Relaxed structures from a DFT study of interstitial H in amorphous In-Ga-Zn oxide (In:Ga:Zn = 1:1:2)

They can include metastable forms and reference structures, such as a clean host or a free molecule. Learned potentials proposed many of the starting structures, and made any amorphous part.

A periodic cell (Ga18HIn18O90Zn36, charge +1), relaxed in r2SCAN:
163
Lattice="12.6079 0 0 0 12.6079 0 0 0 12.6079" pbc="T T T"
Zn 9.12 10.94 0.009
O 9.843 0.105 0.105
Zn 7.813 3.622 0.125
O 1.682 6.189 0.071
O 5.115 9.821 0.148
O 3.291 11.986 0.064
O 10.972 9.639 0.176
Zn 5.337 11.96 0.21
O 11.619 6.851 0.295
O 8.179 9.308 0.339
O 1.495 10.002 0.418
In 9.768 7.827 0.635
O 2.523 3.247 0.826
O 7.217 11.954 0.806
Zn 11.69 0.413 0.92
O 7.689 5.499 0.925
In 2.534 1.08 0.968
Ga 6.182 6.491 0.97
Ga 12.47 9.85 1.245
Ga 8.465 0.624 1.335
Zn 3.01 6.772 1.285
Zn 3.425 10.19 1.258
Ga 10.745 3.833 1.431
O 12.528 4.449 1.44
Ga 0.302 6.266 1.429
Zn 6.725 10.017 1.456
O 7.999 2.358 1.573
O 4.545 1.488 1.654
O 4.607 5.796 1.748
O 11.267 2.102 1.796
In 4.568 3.63 1.801
O 12.09 11.445 2.067
O 6.262 7.893 2.183
O 3.325 8.432 2.346
O 12.503 8.529 2.517
O 9.57 8.034 2.641
O 4.6 11.193 2.615
In 1.05 3.224 2.7
O 9.89 4.827 2.659
O 1.397 1.169 2.75
Zn 7.999 4.928 2.793
O 1.597 6.324 2.786
O 9.338 0.182 2.899
Ga 4.814 0.361 3.098
O 6.198 3.876 3.258
Ga 4.748 7.65 3.286
Zn 7.306 2.233 3.434
Zn 1.618 8.271 3.412
O 7.306 10.268 3.368
O 3.025 3.621 3.514
In 7.759 8.274 3.742
In 10.541 1.718 3.753
Ga 10.976 8.305 3.789
O 6.469 0.567 3.884
Ga 12.177 11.272 3.89
Zn 8.128 11.885 4.038
O 12.062 3.379 4.134
Zn 10.89 5.009 4.248
Zn 2.595 5.386 4.193
Zn 5.512 10.538 4.241
O 7.518 6.199 4.281
O 8.863 2.753 4.437
Ga 1.719 0.462 4.48
O 3.599 0.67 4.463
O 11.674 6.761 4.466
O 1.344 11.249 4.518
O 11.828 0.299 4.641
O 4.282 6.367 4.631
O 5.458 8.679 4.668
O 11.229 9.912 4.686
In 5.896 4.957 5.038
Zn 3.536 2.481 5.172
O 1.78 8.324 5.3
O 9.196 8.269 5.29
H 5.796 12.578 5.34
O 1.588 1.898 5.786
O 1.407 5.019 5.776
O 8.961 11.763 5.821
O 5.671 11.759 5.893
In 0.46 6.889 5.989
In 12.59 3.253 6.116
O 10.185 4.826 6.083
In 8.8 6.392 6.051
Zn 9.811 9.953 6.127
Zn 1.865 10.143 6.105
O 4.553 3.805 6.185
Zn 10.757 12.585 6.255
In 4.454 7.956 6.382
O 10.768 1.927 6.503
In 8.832 3.115 6.475
O 7.261 4.881 6.689
O 3.777 9.9 6.823
Zn 3.074 4.895 6.949
Zn 7.543 12.572 6.933
O 7.267 1.817 7.007
Ga 4.143 11.952 7.057
O 4.138 1.228 7.213
O 2.186 11.983 7.259
O 6.359 7.816 7.391
Zn 5.554 2.506 7.506
O 3.147 6.767 7.511
O 11.799 6.968 7.6
O 11.145 11.341 7.715
In 2.175 1.5 7.901
O 9.274 9.438 7.978
O 12.156 3.765 8.07
Zn 7.272 9.331 8.08
O 1.233 9.553 8.083
Zn 10.628 5.115 8.155
O 9.027 6.506 8.182
O 2.459 3.674 8.322
O 7.564 11.285 8.382
O 9.361 3.43 8.528
In 6.966 6.065 8.467
In 10.946 1.912 8.62
Zn 10.277 7.928 8.623
Zn 0.488 7.941 8.719
In 0.437 11.474 8.69
O 0.317 0.998 8.802
Ga 9.495 11.229 8.799
O 4.616 11.491 8.827
In 3.184 9.922 8.9
O 9.547 0.435 9.22
Zn 0.902 4.546 9.168
O 5.141 5.744 9.335
O 5.684 2.915 9.464
Zn 7.758 3.168 9.523
In 3.248 6.527 9.635
Zn 3.769 3.234 9.757
O 1.154 6.405 9.768
Zn 6.318 11.479 9.811
O 11.632 8.35 10.016
O 2.712 1.634 10.135
O 2.259 11.355 10.142
O 11.006 5.316 10.181
O 6.507 9.414 10.153
Zn 3.752 0.034 10.33
O 7.444 5.034 10.347
O 3.707 8.464 10.281
O 9.49 10.45 10.557
Zn 0.727 1.606 10.719
O 11.248 2.059 10.747
O 12.405 11.164 10.732
O 3.471 4.79 10.984
Ga 5.596 5.081 11.031
Zn 9.167 5.578 11.023
Zn 8.145 8.927 10.979
Ga 11.207 9.845 10.965
O 5.576 0.156 11.056
Zn 9.491 1.065 11.054
O 0.675 3.737 11.077
Zn 12.159 6.724 11.052
Ga 11.379 3.812 11.175
Zn 6.033 1.997 11.262
O 7.976 2.268 11.251
O 9.25 7.433 11.272
Ga 5.233 8.678 11.318
Ga 1.443 11.393 11.792
O 5.597 6.895 11.87
Ga 2.036 4.456 12.123
O 0.795 0.516 12.4
O 5.682 3.71 12.354
O 10.007 4.137 12.381

A periodic cell (Ga18HIn18O90Zn36, charge +1), relaxed in HSE06:
163
Lattice="12.6079 0 0 0 12.6079 0 0 0 12.6079" pbc="T T T"
Zn 9.183 10.949 0.01
O 9.835 0.128 0.105
Zn 7.763 3.597 0.135
O 1.714 6.144 0.068
O 3.294 12 0.08
O 11.01 9.656 0.165
O 5.126 9.82 0.15
Zn 5.33 11.968 0.189
O 11.665 6.88 0.307
O 8.228 9.341 0.37
O 1.51 10.025 0.427
In 9.824 7.864 0.651
O 2.53 3.224 0.807
O 7.192 11.97 0.815
Zn 11.694 0.426 0.918
O 7.65 5.457 0.934
In 2.534 1.079 0.977
Ga 6.161 6.465 0.986
Ga 8.451 0.621 1.333
Zn 3.015 6.765 1.298
Ga 12.492 9.887 1.251
Zn 3.443 10.194 1.268
Ga 10.733 3.818 1.431
O 12.525 4.411 1.439
Ga 0.333 6.203 1.389
Zn 6.749 10.045 1.45
O 7.994 2.35 1.584
O 4.53 1.49 1.679
O 4.589 5.747 1.721
O 11.259 2.098 1.813
In 4.553 3.614 1.8
O 12.085 11.469 2.072
O 6.248 7.856 2.203
O 3.33 8.419 2.357
O 9.584 8.028 2.645
O 12.503 8.618 2.557
O 4.581 11.193 2.643
In 1.023 3.196 2.708
O 9.881 4.802 2.659
O 1.403 1.162 2.754
Zn 7.99 4.913 2.793
O 1.568 6.344 2.774
O 9.318 0.174 2.892
Ga 4.809 0.356 3.108
O 6.17 3.852 3.271
Ga 4.745 7.664 3.315
Zn 7.295 2.219 3.445
Zn 1.612 8.28 3.41
O 7.298 10.242 3.372
O 2.979 3.629 3.491
In 10.52 1.703 3.746
In 7.766 8.253 3.717
Ga 10.998 8.327 3.772
O 6.459 0.551 3.896
Ga 12.155 11.277 3.895
Zn 8.117 11.874 4.034
O 12.057 3.375 4.145
Zn 10.879 5.005 4.246
Zn 2.583 5.398 4.172
O 7.506 6.186 4.273
Zn 5.512 10.529 4.251
O 8.862 2.726 4.446
Ga 1.727 0.454 4.484
O 3.594 0.684 4.465
O 11.64 6.771 4.463
O 1.313 11.26 4.542
O 11.787 0.299 4.638
O 4.283 6.358 4.619
O 5.441 8.677 4.696
O 11.185 9.926 4.683
In 5.885 4.954 5.027
Zn 3.507 2.505 5.136
O 1.72 8.324 5.302
O 9.122 8.264 5.306
H 5.776 12.564 5.35
O 1.577 1.89 5.786
O 1.401 5.029 5.763
O 8.947 11.766 5.822
O 5.649 11.751 5.901
In 8.766 6.387 6.047
In 0.43 6.874 5.962
In 12.587 3.236 6.114
O 10.147 4.834 6.071
Zn 9.756 9.947 6.103
Zn 1.853 10.128 6.121
O 4.54 3.8 6.157
Zn 10.748 12.58 6.264
In 4.488 7.966 6.42
O 10.772 1.926 6.518
In 8.841 3.108 6.47
O 7.232 4.899 6.686
O 3.76 9.883 6.844
Zn 3.07 4.902 6.934
Zn 7.543 12.574 6.945
O 7.276 1.823 6.991
Ga 4.136 11.944 7.073
O 4.14 1.212 7.243
O 2.189 11.984 7.27
O 6.367 7.826 7.424
Zn 5.555 2.5 7.475
O 3.195 6.762 7.514
O 11.819 6.976 7.589
O 11.161 11.37 7.742
In 2.181 1.503 7.892
O 12.155 3.775 8.049
O 9.293 9.456 7.977
Zn 7.301 9.334 8.1
O 1.234 9.567 8.111
Zn 10.607 5.106 8.151
O 9.021 6.513 8.169
O 2.453 3.673 8.298
O 7.582 11.292 8.397
O 9.364 3.425 8.513
In 6.969 6.066 8.467
In 10.954 1.913 8.619
Zn 10.296 7.932 8.57
Zn 0.494 7.942 8.72
In 0.449 11.491 8.695
O 0.33 1.009 8.795
Ga 9.514 11.24 8.805
O 4.62 11.463 8.828
In 3.176 9.921 8.914
O 9.559 0.445 9.222
Zn 0.904 4.552 9.153
O 5.693 2.927 9.431
O 5.16 5.765 9.351
Zn 7.766 3.189 9.521
In 3.266 6.532 9.629
Zn 3.778 3.246 9.721
O 1.179 6.412 9.758
Zn 6.317 11.454 9.814
O 11.626 8.345 10.008
O 2.725 1.643 10.111
O 11.01 5.317 10.181
O 6.535 9.401 10.183
O 2.278 11.361 10.15
Zn 3.762 0.045 10.296
O 7.455 5.048 10.344
O 3.727 8.463 10.273
O 9.521 10.451 10.558
Zn 0.744 1.613 10.71
O 11.256 2.072 10.73
O 12.437 11.155 10.726
O 5.576 0.157 11.039
Zn 9.497 1.089 11.049
O 3.479 4.787 10.953
Ga 5.61 5.089 11.032
Zn 12.154 6.728 11.039
Zn 8.176 8.937 11.019
Ga 11.237 9.846 10.95
O 0.683 3.74 11.064
Zn 9.172 5.576 11.059
Zn 6.035 1.999 11.211
O 7.975 2.279 11.243
Ga 11.394 3.816 11.166
O 9.252 7.424 11.34
Ga 5.243 8.672 11.325
Ga 1.467 11.406 11.796
O 5.598 6.894 11.886
Ga 2.068 4.427 12.097
O 5.665 3.699 12.326
O 0.807 0.522 12.396
O 10.034 4.136 12.377

A periodic cell (Ga18HIn18O90Zn36, charge +1), relaxed in r2SCAN:
163
Lattice="12.6079 0 0 0 12.6079 0 0 0 12.6079" pbc="T T T"
O 9.859 0.206 0.139
Zn 7.905 3.674 0.059
O 1.75 6.156 0.079
O 10.993 9.694 0.123
Zn 9.455 10.973 0.053
O 3.314 12.007 0.077
O 5.13 9.786 0.17
O 11.679 6.784 0.311
Zn 5.288 12.408 0.329
O 1.497 10.025 0.399
O 8.176 9.61 0.546
O 2.555 3.179 0.821
In 9.656 6.556 0.863
O 7.113 12.192 0.894
Zn 11.722 0.41 0.962
In 2.488 1.033 1.006
Ga 6.159 6.419 1.02
O 7.732 5.482 1.069
H 8.729 9.061 1.147
Ga 12.454 9.839 1.196
Zn 3.479 10.211 1.193
Zn 3.066 6.758 1.306
Ga 8.476 0.719 1.361
Ga 0.385 6.212 1.422
Ga 10.852 3.74 1.466
O 0.012 4.388 1.458
Zn 6.538 10.343 1.546
O 8.153 2.508 1.603
O 4.556 1.38 1.687
O 4.593 5.663 1.685
In 4.573 3.542 1.788
O 11.329 2.059 1.899
O 12.08 11.43 2.061
O 6.207 7.829 2.199
O 3.311 8.446 2.323
O 9.502 8.018 2.412
O 10.005 5.017 2.5
O 12.511 8.533 2.473
O 4.718 11.114 2.658
O 1.377 1.124 2.785
In 1.081 3.181 2.765
O 1.618 6.335 2.807
O 9.338 0.259 2.935
Zn 8.082 4.643 2.926
Ga 4.865 0.277 3.204
O 6.153 3.784 3.272
Ga 4.716 7.758 3.326
Zn 7.31 2.183 3.447
Zn 1.611 8.31 3.381
O 7.344 10.24 3.388
O 3.036 3.578 3.535
Ga 10.925 8.31 3.599
In 7.728 8.213 3.656
O 6.552 0.535 3.835
In 10.545 1.724 3.856
Ga 12.146 11.249 3.883
Zn 8.134 11.877 4.023
O 12.032 3.418 4.146
Zn 10.862 5.038 4.244
Zn 2.626 5.364 4.177
O 7.544 6.113 4.235
O 8.874 3.009 4.312
O 11.61 6.8 4.381
Zn 5.638 10.592 4.449
Ga 1.714 0.405 4.515
O 3.586 0.618 4.479
O 1.306 11.202 4.537
O 4.271 6.388 4.601
O 11.102 9.896 4.556
O 11.828 0.268 4.672
O 5.479 8.683 4.71
In 5.86 4.961 4.986
Zn 3.576 2.416 5.21
O 9.12 8.241 5.227
O 1.756 8.332 5.273
O 1.393 5.027 5.748
O 1.592 1.871 5.786
O 8.936 11.792 5.812
In 0.424 6.898 5.88
Zn 9.676 9.962 5.997
In 0.035 3.251 6.106
O 10.134 4.896 6.066
In 8.71 6.422 6.068
Zn 1.859 10.128 6.14
O 5.718 11.57 6.072
O 4.546 3.811 6.169
Zn 10.718 12.57 6.274
O 10.723 1.956 6.418
In 8.81 3.146 6.431
In 4.445 7.958 6.406
O 7.217 4.926 6.678
Zn 7.299 12.503 6.768
O 7.292 1.82 6.918
Zn 3.066 4.894 6.943
O 3.708 9.831 6.893
Ga 4.22 11.913 7.074
O 4.152 1.215 7.22
O 2.204 11.97 7.27
O 6.357 7.859 7.408
Zn 5.586 2.479 7.461
O 3.144 6.748 7.523
O 11.79 6.968 7.522
O 11.135 11.359 7.727
In 2.195 1.465 7.915
O 9.232 9.486 7.884
O 12.167 3.766 8.04
Zn 10.695 5.137 8.051
Zn 7.224 9.406 8.13
O 1.195 9.545 8.116
O 2.449 3.659 8.302
O 9.002 6.54 8.291
In 6.85 6.088 8.423
Zn 10.321 8.032 8.387
O 7.555 11.346 8.422
O 9.379 3.471 8.472
In 10.934 1.934 8.585
Zn 0.471 7.912 8.694
In 0.423 11.491 8.669
O 0.301 1.026 8.792
Ga 9.46 11.256 8.782
In 3.158 9.918 8.948
O 4.61 11.463 8.892
O 9.592 0.451 9.24
Zn 0.915 4.514 9.182
O 5.082 5.732 9.347
O 5.708 2.934 9.407
Zn 7.782 3.217 9.477
Zn 3.788 3.229 9.723
In 3.215 6.532 9.661
O 1.126 6.401 9.764
Zn 6.321 11.466 9.879
O 11.541 8.277 9.964
O 2.702 1.646 10.136
O 11 5.362 10.111
O 2.238 11.385 10.147
O 7.428 5.066 10.266
O 3.742 8.45 10.305
O 6.61 9.385 10.253
Zn 3.748 0.036 10.352
Zn 9.143 5.951 10.361
O 9.485 10.423 10.551
Zn 0.703 1.648 10.713
O 11.224 2.143 10.728
O 12.383 11.129 10.682
Ga 11.206 9.783 10.923
Zn 9.515 1.087 11.046
O 3.469 4.751 10.983
Ga 5.595 5.093 11.032
O 5.575 0.224 11.054
O 0.64 3.779 11.091
Zn 12.165 6.731 11.059
Zn 6.092 2.043 11.184
O 8.035 2.331 11.213
Ga 11.318 3.893 11.166
Zn 8.227 8.945 11.207
Ga 5.271 8.661 11.356
O 9.077 7.33 11.633
Ga 1.38 11.388 11.762
O 5.637 6.855 11.902
Ga 2.054 4.41 12.136
O 5.761 3.716 12.334
O 0.767 0.515 12.383
O 10.08 4.255 12.49

A periodic cell (Ga18HIn18O90Zn36, charge +1), relaxed in HSE06:
163
Lattice="12.6079 0 0 0 12.6079 0 0 0 12.6079" pbc="T T T"
O 9.849 0.212 0.139
Zn 7.889 3.665 0.063
O 1.766 6.126 0.082
O 11.034 9.698 0.111
Zn 9.508 10.969 0.058
O 3.306 12.022 0.098
O 5.133 9.773 0.182
O 11.686 6.755 0.321
Zn 5.274 12.43 0.321
O 1.513 10.043 0.406
O 8.206 9.631 0.567
O 2.574 3.168 0.798
In 9.661 6.546 0.867
O 7.087 12.206 0.907
Zn 11.724 0.417 0.962
In 2.485 1.044 1.013
Ga 6.154 6.406 1.03
O 7.733 5.484 1.067
H 8.743 9.073 1.167
Ga 12.477 9.862 1.199
Zn 3.493 10.214 1.207
Zn 3.066 6.748 1.319
Ga 8.464 0.716 1.355
Ga 0.4 6.157 1.398
Ga 10.85 3.73 1.462
O 0.018 4.348 1.467
Zn 6.547 10.359 1.548
O 8.143 2.501 1.604
O 4.545 1.388 1.7
O 4.588 5.636 1.663
In 4.561 3.536 1.79
O 11.311 2.054 1.908
O 12.076 11.439 2.065
O 6.2 7.795 2.229
O 3.315 8.429 2.341
O 9.502 8.009 2.408
O 10.001 5.004 2.489
O 12.515 8.576 2.483
O 4.706 11.118 2.675
O 1.379 1.123 2.786
In 1.06 3.161 2.789
O 1.594 6.337 2.8
O 9.317 0.255 2.925
Zn 8.073 4.639 2.915
Ga 4.864 0.278 3.205
O 6.138 3.774 3.275
Ga 4.714 7.754 3.351
Zn 1.608 8.306 3.382
O 7.331 10.217 3.395
Zn 7.305 2.178 3.453
O 3.003 3.583 3.518
In 7.735 8.197 3.646
Ga 10.943 8.32 3.563
O 6.545 0.529 3.837
In 10.525 1.709 3.842
Ga 12.122 11.251 3.888
Zn 8.123 11.866 4.015
O 12.023 3.408 4.158
Zn 10.846 5.027 4.239
Zn 2.617 5.372 4.167
O 7.541 6.097 4.23
O 8.88 2.987 4.319
O 11.568 6.804 4.373
Ga 1.723 0.399 4.513
O 3.581 0.63 4.47
O 11.065 9.894 4.537
Zn 5.629 10.579 4.457
O 4.275 6.371 4.593
O 1.273 11.216 4.561
O 11.778 0.263 4.666
O 5.455 8.676 4.737
In 5.855 4.959 4.976
Zn 3.555 2.43 5.189
O 9.045 8.234 5.259
O 1.686 8.333 5.276
O 1.379 5.035 5.737
O 1.579 1.863 5.781
O 8.924 11.783 5.809
In 0.384 6.882 5.853
Zn 9.643 9.949 5.987
In 0.03 3.236 6.107
O 4.54 3.81 6.143
O 10.109 4.895 6.059
In 8.691 6.407 6.063
O 5.699 11.574 6.076
Zn 1.847 10.112 6.155
Zn 10.7 12.565 6.281
O 10.728 1.952 6.44
In 8.824 3.128 6.43
In 4.478 7.973 6.448
O 7.195 4.945 6.675
Zn 7.293 12.494 6.771
O 7.297 1.822 6.896
Zn 3.062 4.9 6.928
O 3.693 9.82 6.912
Ga 4.213 11.915 7.086
O 4.147 1.212 7.235
O 2.209 11.974 7.285
Zn 5.588 2.474 7.437
O 3.191 6.743 7.523
O 11.8 6.974 7.513
O 6.359 7.87 7.451
O 11.148 11.379 7.745
In 2.197 1.47 7.909
O 9.254 9.497 7.894
O 12.168 3.772 8.024
Zn 10.684 5.128 8.044
O 1.198 9.56 8.143
Zn 7.256 9.404 8.161
O 2.443 3.662 8.28
O 9.001 6.541 8.285
In 6.85 6.087 8.42
Zn 10.327 8.026 8.378
O 7.571 11.352 8.438
O 9.383 3.465 8.459
In 10.943 1.934 8.586
Zn 0.472 7.915 8.691
In 0.433 11.505 8.673
O 0.312 1.034 8.785
Ga 9.475 11.264 8.79
O 4.616 11.452 8.892
In 3.155 9.928 8.959
O 9.609 0.457 9.243
Zn 0.918 4.523 9.171
O 5.714 2.945 9.381
O 5.096 5.754 9.362
Zn 7.791 3.235 9.475
Zn 3.793 3.246 9.693
In 3.231 6.542 9.652
O 1.15 6.41 9.756
Zn 6.321 11.461 9.884
O 11.548 8.277 9.965
O 2.711 1.659 10.112
O 11.005 5.363 10.112
O 2.259 11.395 10.156
Zn 3.759 0.055 10.321
O 7.434 5.081 10.253
O 3.759 8.454 10.294
O 6.627 9.387 10.284
Zn 9.147 5.967 10.359
O 9.515 10.425 10.556
Zn 0.717 1.652 10.706
O 11.234 2.153 10.713
O 12.417 11.126 10.678
Ga 11.236 9.789 10.912
O 5.572 0.235 11.05
Zn 9.523 1.103 11.044
O 3.473 4.756 10.959
Ga 5.608 5.107 11.033
Zn 6.099 2.055 11.148
O 0.646 3.785 11.083
Zn 12.165 6.734 11.055
O 8.037 2.339 11.203
Ga 11.329 3.896 11.158
Zn 8.251 8.959 11.238
Ga 5.277 8.661 11.362
O 9.083 7.326 11.651
Ga 1.408 11.403 11.769
O 5.644 6.859 11.915
Ga 2.078 4.394 12.115
O 5.765 3.724 12.315
O 0.776 0.523 12.383
O 10.099 4.242 12.485

A periodic cell (Ga18HIn18O90Zn36, charge +1), relaxed in r2SCAN:
163
Lattice="12.6079 0 0 0 12.6079 0 0 0 12.6079" pbc="T T T"
O 9.866 0.113 0.094
Zn 7.783 3.647 0.13
O 1.653 6.2 0.079
O 5.118 9.83 0.137
O 3.297 11.977 0.088
O 10.959 9.652 0.167
Zn 5.348 11.973 0.226
O 11.588 6.842 0.274
O 8.154 9.319 0.318
O 1.494 9.991 0.422
In 9.754 7.854 0.606
O 2.51 3.241 0.83
O 7.258 11.962 0.766
Zn 11.705 0.384 0.945
O 7.684 5.527 0.903
In 2.556 1.063 1.015
Ga 6.153 6.494 0.958
Ga 12.465 9.822 1.238
Zn 2.997 6.764 1.294
Zn 3.447 10.197 1.277
Ga 8.483 0.624 1.354
Ga 10.735 3.819 1.432
Ga 0.271 6.309 1.449
O 12.501 4.484 1.475
Zn 6.702 10.027 1.473
O 8.099 2.385 1.554
O 4.56 1.473 1.688
O 4.588 5.765 1.706
O 11.324 2.102 1.79
In 4.554 3.614 1.812
O 12.119 11.416 2.079
O 6.237 7.883 2.175
O 3.308 8.436 2.344
O 12.488 8.448 2.466
O 9.552 7.982 2.618
O 4.687 11.171 2.608
In 1.038 3.218 2.688
O 9.856 4.741 2.697
O 1.395 1.159 2.774
Zn 7.984 4.982 2.767
O 1.604 6.313 2.789
O 9.419 0.142 2.86
Ga 4.898 0.333 3.145
O 6.209 3.892 3.24
Ga 4.733 7.69 3.297
Zn 7.343 2.284 3.397
Zn 1.6 8.255 3.411
O 7.341 10.255 3.356
O 3.025 3.6 3.52
O 6.6 0.575 3.747
In 10.562 1.703 3.737
In 7.739 8.261 3.725
Ga 10.95 8.262 3.779
Ga 12.173 11.265 3.906
Zn 8.148 11.899 3.989
O 12.068 3.351 4.148
Zn 2.604 5.37 4.184
Zn 10.888 4.971 4.259
O 7.507 6.192 4.287
Zn 5.586 10.597 4.34
O 11.672 6.723 4.447
Ga 1.765 0.443 4.486
O 3.634 0.646 4.46
O 8.871 2.649 4.501
O 1.339 11.245 4.542
O 4.283 6.367 4.616
O 11.795 0.275 4.67
O 5.475 8.684 4.664
O 11.227 9.878 4.662
In 5.894 4.955 5.034
Zn 3.583 2.446 5.18
O 9.213 8.224 5.244
O 1.725 8.323 5.292
O 1.623 1.87 5.799
O 1.421 5.001 5.774
O 8.944 11.747 5.797
In 8.795 6.368 6.046
In 0.45 6.86 5.98
Zn 9.728 9.936 6.027
O 5.707 11.552 5.998
In 0.036 3.235 6.114
O 10.174 4.805 6.089
Zn 1.849 10.131 6.121
O 4.589 3.778 6.186
Zn 10.692 12.591 6.257
In 4.464 7.949 6.377
In 8.847 3.082 6.511
O 10.799 1.923 6.555
O 7.261 4.853 6.7
Zn 7.27 12.468 6.67
Zn 3.104 4.871 6.94
O 3.709 9.823 6.858
Ga 4.22 11.92 7.02
O 4.194 1.214 7.199
O 7.402 1.708 7.26
O 2.227 11.976 7.289
O 6.374 7.824 7.37
Zn 5.625 2.45 7.52
O 3.157 6.738 7.494
O 11.785 6.968 7.59
O 11.094 11.505 7.847
In 2.24 1.473 7.907
O 9.264 9.436 7.904
Zn 7.224 9.39 8.021
O 12.189 3.806 8.054
Zn 10.647 5.145 8.145
O 1.173 9.589 8.093
O 9.025 6.51 8.171
O 2.471 3.663 8.317
O 7.573 11.332 8.363
In 6.962 6.09 8.461
In 11.042 1.99 8.627
O 9.394 3.44 8.562
Zn 10.256 7.943 8.616
Zn 0.465 7.955 8.704
Ga 9.445 11.181 8.748
In 0.441 11.509 8.726
H 8.599 0.895 8.779
O 0.362 1.035 8.839
O 4.606 11.487 8.841
In 3.151 9.944 8.9
O 9.396 0.54 9.226
Zn 0.937 4.563 9.166
O 5.139 5.755 9.329
O 5.692 2.946 9.462
Zn 7.746 3.258 9.519
In 3.247 6.548 9.619
Zn 3.782 3.259 9.753
O 1.151 6.427 9.757
Zn 6.309 11.48 9.795
O 11.613 8.377 10.004
O 2.759 1.643 10.146
O 6.494 9.421 10.127
O 11.019 5.33 10.179
O 2.249 11.372 10.165
Zn 3.767 0.023 10.336
O 3.689 8.48 10.276
O 7.445 5.082 10.353
O 9.483 10.492 10.52
O 11.248 2.074 10.735
Zn 0.798 1.62 10.751
O 12.394 11.198 10.76
O 3.461 4.81 10.983
Ga 5.586 5.103 11.03
Zn 9.183 5.597 11.019
Zn 12.166 6.752 11.046
Zn 8.121 8.936 10.961
Ga 11.196 9.875 10.96
O 5.592 0.161 11.064
O 0.689 3.735 11.078
Zn 9.514 1.225 11.177
Zn 6.018 2.008 11.244
O 7.958 2.32 11.23
Ga 11.405 3.839 11.182
O 9.247 7.46 11.234
Ga 5.22 8.696 11.304
Ga 1.446 11.398 11.82
O 5.585 6.91 11.856
Ga 2.039 4.474 12.138
O 5.68 3.716 12.342
O 0.815 0.528 12.422
O 10.019 4.129 12.373
Zn 9.053 10.976 12.58
